Relaxed structures from a DFT study of I2 adsorbed on Si-terminated MnP-type RhSi(011) (axes b < a < c)

They can include metastable forms and reference structures, such as a clean host or a free molecule. Learned potentials proposed many of the starting structures, and made any amorphous part.

A slab (I2Rh48Si48), relaxed in rev-vdW-DF2 with the first 48 atoms held:
98
Lattice="13.2151 0 0 -5.5688 11.9845 0 0 0 25" pbc="T T F"
Si 12.645 1.027 6
Si 5.431 1.414 6
Si 7.949 4.023 6
Si 0.735 4.41 6
Si 3.253 7.019 6
Si 9.255 7.406 6
Si -1.443 10.016 6
Si 4.559 10.403 6
Rh 10.353 0.718 6.726
Rh 1.421 2.201 6.726
Rh 5.657 3.714 6.726
Rh 9.94 5.197 6.726
Rh 0.961 6.71 6.726
Rh 5.244 8.194 6.726
Rh -3.735 9.707 6.726
Rh 0.548 11.19 6.726
Rh 3.475 0.243 6.992
Rh 7.711 1.756 6.992
Rh -1.221 3.239 6.992
Rh 3.015 4.752 6.992
Rh 7.298 6.235 6.992
Rh -1.681 7.748 6.992
Rh 2.602 9.231 6.992
Rh 6.838 10.744 6.992
Si 3.701 2.543 7.718
Si 9.702 2.93 7.718
Si -0.995 5.539 7.718
Si 5.006 5.926 7.718
Si 7.524 8.535 7.718
Si 0.31 8.922 7.718
Si 2.828 11.531 7.718
Si -4.386 11.918 7.718
Si 0.161 2.173 8.795
Si 6.162 2.559 8.795
Si 8.68 5.169 8.795
Si 1.466 5.556 8.795
Si 3.984 8.165 8.795
Si -3.23 8.552 8.795
Si -0.712 11.161 8.795
Si 5.289 11.548 8.795
Rh 6.848 0.35 9.521
Rh 11.084 1.863 9.521
Rh 2.152 3.346 9.521
Rh 6.388 4.859 9.521
Rh -2.544 6.343 9.521
Rh 1.692 7.856 9.521
Rh 5.975 9.339 9.521
Rh -3.004 10.852 9.521
Rh 4.221 1.397 9.719
Rh 8.44 2.92 9.729
Rh 3.747 5.916 9.74
Rh 8.046 7.387 9.731
Rh -0.954 8.918 9.728
Rh 3.355 10.39 9.741
Rh 7.575 11.918 9.746
Rh -0.478 4.388 9.756
Si 9.099 0.715 10.481
Si 1.924 1.085 10.491
Si 4.429 3.702 10.491
Si 10.434 4.082 10.488
Si -0.273 6.715 10.472
Si 5.754 7.078 10.491
Si 8.254 9.703 10.495
Si 1.052 10.076 10.48
Si 11.68 0.758 11.599
Si 0.952 3.475 11.636
Si 5.602 0.478 11.659
Si 7.016 3.795 11.668
Si 9.434 6.457 11.661
Si 2.326 6.796 11.67
Si 4.758 9.45 11.669
Si -2.435 9.817 11.691
Rh 3.297 0.196 12.225
Rh -1.688 7.587 12.248
Rh 7.698 1.58 12.284
Rh -1.34 3.145 12.272
Rh 3.011 4.577 12.285
Rh 7.144 6.163 12.271
Rh 2.443 9.172 12.263
Rh 6.846 10.553 12.258
Rh 5.014 2.653 12.516
Rh 9.257 4.151 12.516
Rh 0.314 5.648 12.48
Rh 4.547 7.167 12.51
Rh 8.837 8.626 12.479
Rh -0.176 10.163 12.49
Rh 4.14 11.635 12.485
Rh 0.674 1.151 12.558
Si 5.246 4.953 13.047
Si -1.996 5.374 13.048
Si 0.541 7.955 13.022
Si 1.819 11.337 13.044
Si 9.916 1.939 13.086
Si 2.717 2.329 13.065
Si 6.545 8.35 13.082
Si -4.142 10.941 13.274
I -0.815 2.018 14.78
I -3.699 10.487 15.698

A slab (I2Rh48Si48), relaxed in rev-vdW-DF2 with the first 48 atoms held:
98
Lattice="13.2151 0 0 -5.5688 11.9845 0 0 0 25" pbc="T T F"
Si 12.645 1.027 6
Si 5.431 1.414 6
Si 7.949 4.023 6
Si 0.735 4.41 6
Si 3.253 7.019 6
Si 9.255 7.406 6
Si -1.443 10.016 6
Si 4.559 10.403 6
Rh 10.353 0.718 6.726
Rh 1.421 2.201 6.726
Rh 5.657 3.714 6.726
Rh 9.94 5.197 6.726
Rh 0.961 6.71 6.726
Rh 5.244 8.194 6.726
Rh -3.735 9.707 6.726
Rh 0.548 11.19 6.726
Rh 3.475 0.243 6.992
Rh 7.711 1.756 6.992
Rh -1.221 3.239 6.992
Rh 3.015 4.752 6.992
Rh 7.298 6.235 6.992
Rh -1.681 7.748 6.992
Rh 2.602 9.231 6.992
Rh 6.838 10.744 6.992
Si 3.701 2.543 7.718
Si 9.702 2.93 7.718
Si -0.995 5.539 7.718
Si 5.006 5.926 7.718
Si 7.524 8.535 7.718
Si 0.31 8.922 7.718
Si 2.828 11.531 7.718
Si -4.386 11.918 7.718
Si 0.161 2.173 8.795
Si 6.162 2.559 8.795
Si 8.68 5.169 8.795
Si 1.466 5.556 8.795
Si 3.984 8.165 8.795
Si -3.23 8.552 8.795
Si -0.712 11.161 8.795
Si 5.289 11.548 8.795
Rh 6.848 0.35 9.521
Rh 11.084 1.863 9.521
Rh 2.152 3.346 9.521
Rh 6.388 4.859 9.521
Rh -2.544 6.343 9.521
Rh 1.692 7.856 9.521
Rh 5.975 9.339 9.521
Rh -3.004 10.852 9.521
Rh 4.226 1.394 9.716
Rh 8.441 2.921 9.73
Rh -0.471 4.389 9.728
Rh 3.743 5.921 9.729
Rh 8.048 7.385 9.728
Rh -0.956 8.917 9.72
Rh 3.352 10.382 9.716
Rh 7.565 11.91 9.722
Si 9.122 0.705 10.481
Si 1.929 1.076 10.476
Si 4.426 3.704 10.478
Si 10.447 4.08 10.487
Si -0.264 6.711 10.479
Si 5.749 7.079 10.484
Si 8.254 9.704 10.482
Si 1.055 10.066 10.472
Si 5.614 0.462 11.668
Si 11.703 0.79 11.666
Si 0.917 3.447 11.673
Si 7.012 3.792 11.669
Si 9.44 6.453 11.667
Si 2.273 6.811 11.699
Si 4.745 9.46 11.663
Si -2.426 9.8 11.693
Rh 3.318 0.179 12.218
Rh 3.007 4.575 12.244
Rh -1.676 7.569 12.222
Rh 2.443 9.173 12.216
Rh 6.846 10.561 12.237
Rh 7.706 1.576 12.258
Rh -1.387 3.165 12.258
Rh 7.13 6.166 12.258
Rh 0.712 1.146 12.479
Rh 5.013 2.647 12.497
Rh 9.238 4.172 12.508
Rh 0.316 5.628 12.463
Rh 4.529 7.169 12.496
Rh 8.834 8.623 12.465
Rh -0.174 10.136 12.464
Rh 4.14 11.634 12.501
Si 9.933 1.952 13.042
Si 5.229 4.954 13.031
Si 2.708 2.325 13.053
Si -1.974 5.359 13.058
Si 6.535 8.351 13.059
Si 1.825 11.309 13.052
Si 0.535 7.948 13.241
Si -4.15 10.934 13.249
I 0.863 7.684 15.7
I -3.762 10.621 15.693

A slab (I2Rh48Si48), relaxed in rev-vdW-DF2 with the first 48 atoms held:
98
Lattice="13.2151 0 0 -5.5688 11.9845 0 0 0 25" pbc="T T F"
Si 12.645 1.027 6
Si 5.431 1.414 6
Si 7.949 4.023 6
Si 0.735 4.41 6
Si 3.253 7.019 6
Si 9.255 7.406 6
Si -1.443 10.016 6
Si 4.559 10.403 6
Rh 10.353 0.718 6.726
Rh 1.421 2.201 6.726
Rh 5.657 3.714 6.726
Rh 9.94 5.197 6.726
Rh 0.961 6.71 6.726
Rh 5.244 8.194 6.726
Rh -3.735 9.707 6.726
Rh 0.548 11.19 6.726
Rh 3.475 0.243 6.992
Rh 7.711 1.756 6.992
Rh -1.221 3.239 6.992
Rh 3.015 4.752 6.992
Rh 7.298 6.235 6.992
Rh -1.681 7.748 6.992
Rh 2.602 9.231 6.992
Rh 6.838 10.744 6.992
Si 3.701 2.543 7.718
Si 9.702 2.93 7.718
Si -0.995 5.539 7.718
Si 5.006 5.926 7.718
Si 7.524 8.535 7.718
Si 0.31 8.922 7.718
Si 2.828 11.531 7.718
Si -4.386 11.918 7.718
Si 0.161 2.173 8.795
Si 6.162 2.559 8.795
Si 8.68 5.169 8.795
Si 1.466 5.556 8.795
Si 3.984 8.165 8.795
Si -3.23 8.552 8.795
Si -0.712 11.161 8.795
Si 5.289 11.548 8.795
Rh 6.848 0.35 9.521
Rh 11.084 1.863 9.521
Rh 2.152 3.346 9.521
Rh 6.388 4.859 9.521
Rh -2.544 6.343 9.521
Rh 1.692 7.856 9.521
Rh 5.975 9.339 9.521
Rh -3.004 10.852 9.521
Rh 4.223 1.394 9.725
Rh 8.441 2.92 9.731
Rh -0.471 4.392 9.733
Rh 3.747 5.915 9.732
Rh -0.952 8.909 9.729
Rh 3.351 10.383 9.732
Rh 7.569 11.916 9.719
Rh 8.06 7.407 9.763
Si 9.125 0.708 10.481
Si 1.928 1.085 10.489
Si 4.427 3.701 10.485
Si 10.451 4.074 10.482
Si -0.269 6.699 10.486
Si 5.754 7.074 10.493
Si 8.252 9.721 10.468
Si 1.054 10.072 10.481
Si 5.616 0.467 11.66
Si 11.712 0.786 11.664
Si 0.928 3.452 11.672
Si 7.011 3.79 11.668
Si 9.44 6.42 11.665
Si 2.32 6.785 11.665
Si 4.747 9.443 11.668
Si -2.403 9.799 11.65
Rh 3.319 0.179 12.244
Rh 6.847 10.552 12.227
Rh 7.716 1.577 12.262
Rh -1.375 3.157 12.26
Rh 3.016 4.571 12.265
Rh 7.131 6.148 12.279
Rh -1.686 7.57 12.264
Rh 2.441 9.158 12.259
Rh 0.717 1.16 12.507
Rh 5.016 2.638 12.502
Rh 9.242 4.151 12.507
Rh 0.322 5.636 12.504
Rh 4.542 7.162 12.511
Rh 8.841 8.573 12.465
Rh -0.162 10.158 12.496
Rh 4.146 11.621 12.494
Si 9.945 1.938 13.046
Si -1.972 5.327 13.05
Si 0.545 7.945 13.034
Si 1.838 11.332 13.044
Si 2.715 2.33 13.073
Si 5.241 4.941 13.054
Si 6.544 8.342 13.071
Si -4.153 10.94 13.119
I -3.514 9.534 15.188
I -2.818 11.408 17.426

A slab (I2Rh48Si48), relaxed in rev-vdW-DF2 with the first 48 atoms held:
98
Lattice="13.2151 0 0 -5.5688 11.9845 0 0 0 25" pbc="T T F"
Si 12.645 1.027 6
Si 5.431 1.414 6
Si 7.949 4.023 6
Si 0.735 4.41 6
Si 3.253 7.019 6
Si 9.255 7.406 6
Si -1.443 10.016 6
Si 4.559 10.403 6
Rh 10.353 0.718 6.726
Rh 1.421 2.201 6.726
Rh 5.657 3.714 6.726
Rh 9.94 5.197 6.726
Rh 0.961 6.71 6.726
Rh 5.244 8.194 6.726
Rh -3.735 9.707 6.726
Rh 0.548 11.19 6.726
Rh 3.475 0.243 6.992
Rh 7.711 1.756 6.992
Rh -1.221 3.239 6.992
Rh 3.015 4.752 6.992
Rh 7.298 6.235 6.992
Rh -1.681 7.748 6.992
Rh 2.602 9.231 6.992
Rh 6.838 10.744 6.992
Si 3.701 2.543 7.718
Si 9.702 2.93 7.718
Si -0.995 5.539 7.718
Si 5.006 5.926 7.718
Si 7.524 8.535 7.718
Si 0.31 8.922 7.718
Si 2.828 11.531 7.718
Si -4.386 11.918 7.718
Si 0.161 2.173 8.795
Si 6.162 2.559 8.795
Si 8.68 5.169 8.795
Si 1.466 5.556 8.795
Si 3.984 8.165 8.795
Si -3.23 8.552 8.795
Si -0.712 11.161 8.795
Si 5.289 11.548 8.795
Rh 6.848 0.35 9.521
Rh 11.084 1.863 9.521
Rh 2.152 3.346 9.521
Rh 6.388 4.859 9.521
Rh -2.544 6.343 9.521
Rh 1.692 7.856 9.521
Rh 5.975 9.339 9.521
Rh -3.004 10.852 9.521
Rh 4.23 1.405 9.747
Rh -0.466 4.391 9.728
Rh 3.748 5.915 9.719
Rh 8.045 7.389 9.74
Rh -0.947 8.919 9.741
Rh 3.351 10.382 9.729
Rh 7.569 11.908 9.731
Rh 8.44 2.913 9.756
Si 9.134 0.696 10.488
Si 1.935 1.087 10.495
Si 4.433 3.701 10.491
Si 10.464 4.08 10.472
Si -0.262 6.698 10.481
Si 5.75 7.074 10.491
Si 8.254 9.699 10.491
Si 1.074 10.051 10.481
Si 5.593 0.426 11.599
Si 7.01 3.826 11.636
Si 11.709 0.79 11.661
Si 0.973 3.427 11.691
Si 9.442 6.471 11.67
Si 2.333 6.78 11.659
Si 4.744 9.46 11.668
Si -2.39 9.795 11.669
Rh -1.364 3.165 12.248
Rh 3.048 4.571 12.225
Rh 3.299 0.169 12.258
Rh 7.676 1.608 12.272
Rh 7.141 6.157 12.285
Rh -1.667 7.579 12.263
Rh 2.449 9.145 12.284
Rh 6.838 10.574 12.271
Rh 0.712 1.163 12.479
Rh 9.249 4.163 12.481
Rh 0.335 5.621 12.49
Rh 4.553 7.163 12.516
Rh 8.843 8.642 12.51
Rh -0.149 10.156 12.485
Rh 4.123 11.642 12.516
Rh 5.019 2.594 12.557
Si 9.974 1.953 13.048
Si -1.969 5.341 13.022
Si 0.559 7.925 13.044
Si 6.54 8.343 13.048
Si 5.227 4.944 13.065
Si -4.141 10.952 13.082
Si 1.839 11.308 13.086
Si 2.712 2.352 13.274
I 6.433 1.611 14.78
I 2.116 2.564 15.698
